Relaxed structures from a DFT study of Al(N(CH3)2)2 adsorbed on Al/Co-terminated CoAl(110)

They can include metastable forms and reference structures, such as a clean host or a free molecule. Learned potentials proposed many of the starting structures, and made any amorphous part.

A slab (Al33C4Co32H12N2), relaxed in rev-vdW-DF2 with the first 32 atoms held:
83
Lattice="9.8332 0 0 -3.2777 9.2708 0 0 0 25" pbc="T T F"
Al 0 0 6
Co 2.458 0 6
Al 4.917 0 6
Co 7.375 0 6
Co -0.819 2.318 6
Al 1.639 2.318 6
Co 4.097 2.318 6
Al 6.555 2.318 6
Al -1.639 4.635 6
Co 0.819 4.635 6
Al 3.278 4.635 6
Co 5.736 4.635 6
Co -2.458 6.953 6
Al 0 6.953 6
Co 2.458 6.953 6
Al 4.917 6.953 6
Co 0.819 1.159 8.007
Al 3.278 1.159 8.007
Co 5.736 1.159 8.007
Al 8.194 1.159 8.007
Al 0 3.477 8.007
Co 2.458 3.477 8.007
Al 4.917 3.477 8.007
Co 7.375 3.477 8.007
Co -0.819 5.794 8.007
Al 1.639 5.794 8.007
Co 4.097 5.794 8.007
Al 6.555 5.794 8.007
Al -1.639 8.112 8.007
Co 0.819 8.112 8.007
Al 3.278 8.112 8.007
Co 5.736 8.112 8.007
Al 0.002 0.001 10.008
Co 7.359 0.012 10.01
Al 1.632 2.32 10.015
Co 4.113 2.307 10.01
Co 9.006 2.324 9.988
Al -1.637 4.638 10.017
Co 0.82 4.636 9.997
Al 3.278 4.638 10.008
Co 5.744 4.63 9.988
Al -0.006 6.945 10.016
Al 4.921 6.948 10.015
Co -2.458 6.954 9.997
Co 2.45 6.956 9.988
Co -0.814 9.264 9.988
Al 4.927 0.014 10.056
Al 6.551 2.312 10.066
Co 0.797 1.157 11.932
Co 2.469 3.49 11.934
Co -0.824 5.789 11.946
Co 4.102 5.773 11.932
Co 5.744 8.127 11.934
Co 7.399 3.512 11.955
Co 0.821 8.114 11.963
Al 3.22 1.156 12.058
Al 8.204 1.174 12.078
Al 0.02 3.479 12.142
Al 4.927 3.491 12.078
Al 1.642 5.81 12.149
Al 6.551 5.815 12.142
Al -1.626 8.121 12.149
Al 3.293 8.056 12.058
Co 5.728 1.148 12.223
Al 1.274 8.762 14.111
N 5.659 1.048 14.353
H 4.011 2.383 14.63
H 4.176 9.191 14.631
H -0.349 6.481 14.706
H 7.64 1.686 14.834
H 5.622 3.129 14.833
C 6.963 0.829 15.011
C 5.03 2.212 15.011
C -0.102 6.835 15.72
N 0.739 8.019 15.667
H 6.836 0.722 16.105
H 4.969 2.059 16.104
H -1.055 7.04 16.248
H 0.402 6.004 16.254
H 4.977 0.107 16.973
C 1.066 8.483 17.003
H 1.607 7.707 17.58
H 0.152 8.736 17.577

A slab (Al33C4Co32H12N2), relaxed in rev-vdW-DF2 with the first 32 atoms held:
83
Lattice="9.8332 0 0 -3.2777 9.2708 0 0 0 25" pbc="T T F"
Al 0 0 6
Co 2.458 0 6
Al 4.917 0 6
Co 7.375 0 6
Co -0.819 2.318 6
Al 1.639 2.318 6
Co 4.097 2.318 6
Al 6.555 2.318 6
Al -1.639 4.635 6
Co 0.819 4.635 6
Al 3.278 4.635 6
Co 5.736 4.635 6
Co -2.458 6.953 6
Al 0 6.953 6
Co 2.458 6.953 6
Al 4.917 6.953 6
Co 0.819 1.159 8.007
Al 3.278 1.159 8.007
Co 5.736 1.159 8.007
Al 8.194 1.159 8.007
Al 0 3.477 8.007
Co 2.458 3.477 8.007
Al 4.917 3.477 8.007
Co 7.375 3.477 8.007
Co -0.819 5.794 8.007
Al 1.639 5.794 8.007
Co 4.097 5.794 8.007
Al 6.555 5.794 8.007
Al -1.639 8.112 8.007
Co 0.819 8.112 8.007
Al 3.278 8.112 8.007
Co 5.736 8.112 8.007
Al 4.918 0.007 10.031
Co -0.817 2.319 9.988
Al 1.641 2.315 9.992
Co 4.109 2.335 10.027
Al 6.554 2.318 10.022
Co 0.809 4.637 9.995
Al 3.271 4.64 10.027
Co 5.723 4.618 10.027
Al 8.189 4.632 10.031
Co -2.453 6.949 9.997
Al 0.001 6.952 10.018
Co 2.454 6.962 9.995
Al 4.92 6.952 9.992
Al -3.269 9.265 10.014
Co -0.813 9.267 9.997
Co 4.097 9.268 9.988
Co 0.848 1.178 11.922
Co 2.404 3.454 11.914
Co -0.81 5.803 11.95
Co 4.1 5.853 11.914
Co 0.814 8.101 11.95
Co 5.728 8.078 11.921
Al 8.234 1.131 12.049
Co 5.769 1.202 11.98
Co 7.346 3.432 11.979
Al 3.312 1.155 12.117
Al 1.652 5.785 12.129
Al 6.57 5.763 12.117
Al -1.65 8.12 12.135
Al -0.044 3.474 12.158
Al 3.265 8.153 12.158
Al 4.815 3.548 12.421
Al 6.548 2.335 14.065
N 4.992 3.422 14.5
H 8.926 0.689 14.568
H 3.721 1.736 14.777
H 6.142 5.194 14.778
H 2.903 3.315 14.937
H 4.378 5.421 14.941
C 3.839 2.766 15.147
C 5.215 4.729 15.149
C 8.574 0.926 15.585
N 7.382 1.751 15.565
H -0.423 1.433 16.11
H 5.115 9.233 16.102
H 3.976 2.717 16.242
H 5.309 4.615 16.244
C 6.941 2.051 16.915
H 6.04 2.675 16.911
H 6.711 1.125 17.479
H 7.725 2.59 17.485

A slab (Al33C4Co32H12N2), relaxed in rev-vdW-DF2 with the first 32 atoms held:
83
Lattice="9.8332 0 0 -3.2777 9.2708 0 0 0 25" pbc="T T F"
Al 0 0 6
Co 2.458 0 6
Al 4.917 0 6
Co 7.375 0 6
Co -0.819 2.318 6
Al 1.639 2.318 6
Co 4.097 2.318 6
Al 6.555 2.318 6
Al -1.639 4.635 6
Co 0.819 4.635 6
Al 3.278 4.635 6
Co 5.736 4.635 6
Co -2.458 6.953 6
Al 0 6.953 6
Co 2.458 6.953 6
Al 4.917 6.953 6
Co 0.819 1.159 8.007
Al 3.278 1.159 8.007
Co 5.736 1.159 8.007
Al 8.194 1.159 8.007
Al 0 3.477 8.007
Co 2.458 3.477 8.007
Al 4.917 3.477 8.007
Co 7.375 3.477 8.007
Co -0.819 5.794 8.007
Al 1.639 5.794 8.007
Co 4.097 5.794 8.007
Al 6.555 5.794 8.007
Al -1.639 8.112 8.007
Co 0.819 8.112 8.007
Al 3.278 8.112 8.007
Co 5.736 8.112 8.007
Co 7.365 0.001 9.995
Al 9.827 0.005 10.027
Al 1.642 2.316 9.992
Co 4.103 2.313 9.997
Al 6.557 2.317 10.018
Co 9.009 2.327 9.995
Al -1.637 4.642 10.032
Co 0.82 4.631 9.988
Al 3.286 4.629 10.014
Co 5.742 4.631 9.996
Co -2.446 6.971 10.027
Al -0.002 6.953 10.021
Co 2.461 6.954 9.988
Al 4.919 6.95 9.992
Co -0.832 9.254 10.027
Al 1.634 9.268 10.03
Co 0.823 1.216 11.914
Co 5.746 1.168 11.949
Co 2.451 3.442 11.922
Co 4.126 5.813 11.921
Co 5.682 8.089 11.914
Co 7.371 3.466 11.95
Co -0.786 5.837 11.98
Al 1.678 5.765 12.048
Co 0.791 8.068 11.977
Al 3.293 1.126 12.119
Al 8.208 1.15 12.129
Al 4.906 3.485 12.135
Al 6.588 5.79 12.116
Al -0.011 3.516 12.159
Al 3.234 8.11 12.156
Al -1.739 8.183 12.423
Al 0.017 6.998 14.064
N -1.562 8.051 14.502
H 2.495 5.503 14.563
H 2.84 0.568 14.784
H 7.024 6.346 14.774
H 6.181 7.914 14.925
H 1.075 0.765 14.964
C 7.124 7.378 15.143
C 1.925 0.085 15.16
C 2.097 5.662 15.578
N 0.866 6.428 15.561
H 1.95 4.661 16.034
H 2.886 6.181 16.161
H -2.579 7.335 16.239
H -1.247 9.233 16.253
C 0.386 6.66 16.91
H -0.544 7.242 16.91
H 0.187 5.705 17.439
H 1.133 7.214 17.514

A slab (Al33C4Co32H12N2), relaxed in rev-vdW-DF2 with the first 32 atoms held:
83
Lattice="9.8332 0 0 -3.2777 9.2708 0 0 0 25" pbc="T T F"
Al 0 0 6
Co 2.458 0 6
Al 4.917 0 6
Co 7.375 0 6
Co -0.819 2.318 6
Al 1.639 2.318 6
Co 4.097 2.318 6
Al 6.555 2.318 6
Al -1.639 4.635 6
Co 0.819 4.635 6
Al 3.278 4.635 6
Co 5.736 4.635 6
Co -2.458 6.953 6
Al 0 6.953 6
Co 2.458 6.953 6
Al 4.917 6.953 6
Co 0.819 1.159 8.007
Al 3.278 1.159 8.007
Co 5.736 1.159 8.007
Al 8.194 1.159 8.007
Al 0 3.477 8.007
Co 2.458 3.477 8.007
Al 4.917 3.477 8.007
Co 7.375 3.477 8.007
Co -0.819 5.794 8.007
Al 1.639 5.794 8.007
Co 4.097 5.794 8.007
Al 6.555 5.794 8.007
Al -1.639 8.112 8.007
Co 0.819 8.112 8.007
Al 3.278 8.112 8.007
Co 5.736 8.112 8.007
Al -0.001 0.002 10.022
Co 2.462 0.001 9.988
Co 7.387 0.017 10.027
Al 1.633 2.314 10.032
Co 4.087 2.319 9.995
Al 6.549 2.322 10.027
Co 9.001 2.301 10.027
Al -1.636 4.635 9.992
Co 0.825 4.631 9.997
Al 3.279 4.634 10.018
Co 5.731 4.644 9.995
Al 0.008 6.947 10.014
Co 2.464 6.949 9.997
Al 4.918 6.959 10.031
Co 7.375 6.95 9.988
Al 1.641 9.268 9.992
Co 5.683 1.136 11.914
Co 7.378 3.535 11.914
Co -0.828 5.761 11.922
Co 4.091 5.783 11.95
Co 0.849 8.131 11.922
Co 0.79 1.114 11.98
Co 2.467 3.485 11.95
Al -1.598 8.085 12.049
Co 5.768 8.154 11.978
Al 0.015 3.447 12.116
Al 4.929 3.467 12.129
Al 1.627 5.802 12.135
Al 3.313 8.109 12.118
Al 3.235 1.157 12.159
Al 6.543 5.837 12.157
Al 8.093 1.23 12.421
Al 6.525 9.254 14.065
N 8.275 1.108 14.501
H -1.039 7.458 14.566
H -0.378 2.86 14.773
H 3.697 8.715 14.782
H 7.695 3.12 14.925
H 6.188 1.038 14.955
C 8.518 2.415 15.142
C 7.116 0.47 15.156
C -1.34 7.762 15.582
N -2.485 8.65 15.563
H -0.459 8.242 16.055
H 7.262 0.415 16.249
H 8.604 2.306 16.238
H -1.558 6.834 16.15
H 9.362 0.409 16.91
C -2.879 9.011 16.912
H 1.22 0.255 17.449
H 6.69 8.114 17.508

A slab (Al33C4Co32H12N2), relaxed in rev-vdW-DF2 with the first 32 atoms held:
83
Lattice="9.8332 0 0 -3.2777 9.2708 0 0 0 25" pbc="T T F"
Al 0 0 6
Co 2.458 0 6
Al 4.917 0 6
Co 7.375 0 6
Co -0.819 2.318 6
Al 1.639 2.318 6
Co 4.097 2.318 6
Al 6.555 2.318 6
Al -1.639 4.635 6
Co 0.819 4.635 6
Al 3.278 4.635 6
Co 5.736 4.635 6
Co -2.458 6.953 6
Al 0 6.953 6
Co 2.458 6.953 6
Al 4.917 6.953 6
Co 0.819 1.159 8.007
Al 3.278 1.159 8.007
Co 5.736 1.159 8.007
Al 8.194 1.159 8.007
Al 0 3.477 8.007
Co 2.458 3.477 8.007
Al 4.917 3.477 8.007
Co 7.375 3.477 8.007
Co -0.819 5.794 8.007
Al 1.639 5.794 8.007
Co 4.097 5.794 8.007
Al 6.555 5.794 8.007
Al -1.639 8.112 8.007
Co 0.819 8.112 8.007
Al 3.278 8.112 8.007
Co 5.736 8.112 8.007
Al 0 0 10.013
Al 4.917 0 9.991
Co 7.383 0.016 10.014
Al 1.64 2.318 10.009
Co 4.09 2.321 9.997
Al 6.55 2.321 10.027
Co 9.001 2.305 10.014
Al -1.639 4.635 9.991
Co 0.825 4.63 9.997
Al 3.278 4.635 10.021
Co 5.73 4.64 9.997
Al 0.005 6.949 10.027
Co 2.465 6.949 9.997
Co -2.445 6.966 10.014
Al 4.916 6.952 10.01
Co -0.827 9.254 10.014
Co 0.799 1.129 11.934
Co 5.69 1.14 11.92
Co 2.457 3.474 11.944
Co 7.377 3.526 11.92
Co -0.821 5.744 11.92
Co 4.099 5.796 11.945
Co 0.866 8.13 11.92
Co 5.757 8.142 11.934
Al 3.234 1.148 12.125
Al 0.004 3.432 12.124
Al 4.923 3.472 12.13
Al 1.632 5.799 12.13
Al 6.551 5.838 12.124
Al 3.321 8.123 12.125
Al 8.09 1.233 12.404
Al -1.535 8.037 12.403
Al 0.001 0 13.898
N 8.406 1.012 14.626
N -1.849 8.256 14.624
H 2.725 0.651 14.855
H -0.274 2.78 14.855
H 6.828 6.488 14.852
H 3.833 8.615 14.857
H 6.359 0.924 15.203
H 7.82 2.976 15.201
H -1.266 6.29 15.197
H 0.198 8.341 15.2
C 7.288 0.334 15.303
C 8.681 2.289 15.302
C -2.126 6.978 15.299
C -0.731 8.931 15.301
H 7.504 0.196 16.379
H 8.881 2.132 16.378
H -2.325 7.135 16.375
H -0.945 9.068 16.378
